Relaxed surfaces of PaGa3 (P63/mmc)

Miller indices refer to the conventional cell with roughly a = 6.3 Å, c = 4.5 Å. A slab's termination, or an adsorbate's site, needn't be the most stable one. Unless it was free, the lattice is the bulk crystal's, which may come from another functional.

A (0001) slab (18 Ga and 6 Pa atoms), relaxed in r2SCAN:
24
Lattice="6.2612 0 0 -3.1306 5.4223 0 0 0 26.6872" pbc="T T F"
Ga 1.375 0.794 7.66
Ga 4.886 0.794 7.66
Ga 3.131 3.834 7.66
Pa 0 3.615 7.951
Pa 3.131 1.807 9.918
Ga 0 1.566 9.987
Ga -1.775 4.64 9.987
Ga 1.775 4.64 9.987
Ga 1.378 0.796 12.207
Ga 4.883 0.796 12.207
Pa 0 3.615 12.232
Ga 3.131 3.831 12.207
Ga 0 1.591 14.48
Pa 3.131 1.807 14.455
Ga -1.752 4.627 14.48
Ga 1.752 4.627 14.48
Ga 1.356 0.783 16.7
Ga 4.905 0.783 16.7
Ga 3.131 3.857 16.7
Pa 0 3.615 16.769
Pa 3.131 1.807 18.737
Ga 0 1.588 19.027
Ga -1.755 4.628 19.027
Ga 1.755 4.628 19.027

A (10-10) slab (18 Ga and 6 Pa atoms), relaxed in r2SCAN:
24
Lattice="4.4749 0 0 0 6.2612 0 0 0 30.1748" pbc="T T F"
Ga 3.356 1.423 7.795
Ga 3.356 4.838 7.795
Ga 1.119 0 8.312
Pa 1.119 3.131 8.814
Pa 3.356 0 10.617
Ga 3.356 3.131 10.781
Ga 1.119 1.751 11.576
Ga 1.119 4.51 11.576
Ga 3.356 1.742 13.172
Ga 3.356 4.519 13.172
Ga 1.119 3.131 13.947
Pa 1.119 0 14.199
Pa 3.356 3.131 15.976
Ga 3.356 0 16.228
Ga 1.119 1.388 17.003
Ga 1.119 4.873 17.003
Ga 3.356 1.379 18.599
Ga 3.356 4.882 18.599
Ga 1.119 0 19.394
Pa 1.119 3.131 19.557
Pa 3.356 0 21.361
Ga 3.356 3.131 21.863
Ga 1.119 1.707 22.38
Ga 1.119 4.554 22.38

A (10-11) slab (18 Ga and 6 Pa atoms), relaxed in r2SCAN:
24
Lattice="6.2612 0 0 3.1306 7.0304 0 0 0 25.1418" pbc="T T F"
Ga 4.88 4.232 7.921
Ga 7.643 4.232 7.921
Ga 6.261 6.364 8.668
Ga 6.261 2.29 9.005
Pa 3.131 6.346 9.003
Pa 3.131 2.209 9.51
Ga 4.858 4.376 10.537
Ga 7.665 4.376 10.537
Ga 4.926 7.02 11.222
Ga 7.596 7.02 11.222
Pa 6.261 2.169 12.213
Ga 3.131 2.075 12.473
Ga 6.261 5.136 12.669
Pa 3.131 5.042 12.929
Ga 1.796 0.191 13.919
Ga 4.465 0.191 13.919
Ga 1.727 2.835 14.605
Ga 4.534 2.835 14.605
Pa 6.261 5.002 15.632
Pa 6.261 0.865 16.139
Ga 3.131 4.921 16.137
Ga 3.131 0.847 16.474
Ga 1.749 2.979 17.221
Ga 4.512 2.979 17.221

A (20-21) slab (30 Ga and 10 Pa atoms), relaxed in r2SCAN:
40
Lattice="6.2612 0 0 3.1306 10.4642 0 0 0 25.5298" pbc="T T F"
Ga 6.261 0.35 7.627
Ga 4.715 5.289 7.955
Ga 7.807 5.289 7.955
Ga 6.261 7.53 8.068
Pa 3.131 0.103 8.158
Ga 1.389 2.554 8.204
Ga 4.872 2.554 8.204
Pa 3.131 7.81 8.406
Ga 6.261 3.941 10.042
Pa 3.131 3.849 10.263
Ga 4.914 9.03 10.354
Ga 7.608 9.03 10.354
Ga 4.851 6.31 10.464
Ga 7.671 6.31 10.464
Pa 6.261 1.017 10.68
Ga 3.131 0.908 10.913
Ga 6.261 7.756 12.351
Pa 3.131 7.653 12.589
Ga 1.748 2.416 12.675
Ga 4.514 2.416 12.675
Pa 6.261 4.846 12.941
Ga 4.878 10.083 12.855
Ga 7.644 10.083 12.855
Ga 3.131 4.743 13.179
Ga 3.131 1.127 14.616
Pa 6.261 1.018 14.85
Ga 4.54 6.189 15.065
Ga 7.982 6.189 15.065
Ga 1.784 3.469 15.175
Ga 4.477 3.469 15.175
Pa 6.261 8.65 15.267
Ga 3.131 8.558 15.488
Pa 6.261 4.689 17.123
Ga 4.52 9.945 17.326
Ga 8.003 9.945 17.326
Pa 3.131 1.932 17.371
Ga 3.131 4.969 17.462
Ga 4.677 7.21 17.575
Ga 7.846 7.21 17.575
Ga 6.261 1.685 17.903
